Relaxed crystal structures

Sc6Ni5Ru (Cmmm), relaxed in r2SCAN:
{"group": "Cmmm", "cell": {"a": 4.482, "b": 13.433, "c": 6.263}, "sites": [["Sc", "4k", 0, 0, 0.2489], ["Sc", "8n", 0, 0.3329, 0.2493], ["Ni", "2b", 0.5, 0, 0], ["Ni", "4i", 0, 0.1671, 0], ["Ni", "4j", 0, 0.1656, 0.5], ["Ru", "2c", 0.5, 0, 0.5]]}

Ni3RuGe2 (Pmc21), relaxed in r2SCAN:
{"group": "Pmc2_1", "cell": {"a": 3.726, "b": 7.127, "c": 5.549}, "sites": [["Ni", "2a", 0, 0.0571, 0], ["Ni", "2a", 0, 0.308, 0.3893], ["Ni", "2b", 0.5, 0.183, 0.6937], ["Ru", "2b", 0.5, 0.4446, 0.0784], ["Ge", "2a", 0, 0.3644, 0.8038], ["Ge", "2b", 0.5, 0.1307, 0.2762]]}

Nd2NiRu (P21/m), relaxed in r2SCAN:
{"group": "P2_1/m", "cell": {"a": 5.811, "b": 4.044, "c": 8.173, "beta": 110.54}, "sites": [["Nd", "2e", 0.2135, 0.25, 0.4239], ["Nd", "2e", 0.2147, 0.25, 0.933], ["Ni", "2e", 0.6351, 0.25, 0.285], ["Ru", "2e", 0.6246, 0.25, 0.7785]]}

LuNiRu (Imma), relaxed in r2SCAN:
{"group": "Imma", "cell": {"a": 5.019, "b": 5.037, "c": 7.452}, "sites": [["Lu", "4e", 0, 0.25, 0.6228], ["Ni", "4a", 0, 0, 0], ["Ru", "4c", 0.25, 0.25, 0.25]]}

La4Ni2Ru (I-42d), relaxed in r2SCAN:
{"group": "I-42d", "cell": {"a": 8.851, "c": 9.008}, "sites": [["La", "16e", 0.0486, 0.1997, 0.3187], ["Ni", "8d", 0.3889, 0.25, 0.125], ["Ru", "4a", 0, 0, 0]]}

Sc4Ni3Ru (P4/mmm), relaxed in r2SCAN:
{"group": "P4/mmm", "cell": {"a": 3.178, "c": 12.494}, "sites": [["Sc", "2g", 0, 0, 0.1241], ["Sc", "2g", 0, 0, 0.3753], ["Ni", "1c", 0.5, 0.5, 0], ["Ni", "2h", 0.5, 0.5, 0.2463], ["Ru", "1d", 0.5, 0.5, 0.5]]}

Ce2NiRu (P21/c), relaxed in r2SCAN:
{"group": "P2_1/c", "cell": {"a": 6.863, "b": 5.818, "c": 10.69, "beta": 130.73}, "sites": [["Ce", "4e", 0.1797, 0.1606, 0.3466], ["Ce", "4e", 0.2853, 0.6828, 0.6019], ["Ni", "4e", 0.3691, 0.6508, 0.376], ["Ru", "4e", 0.1923, 0.1812, 0.6159]]}
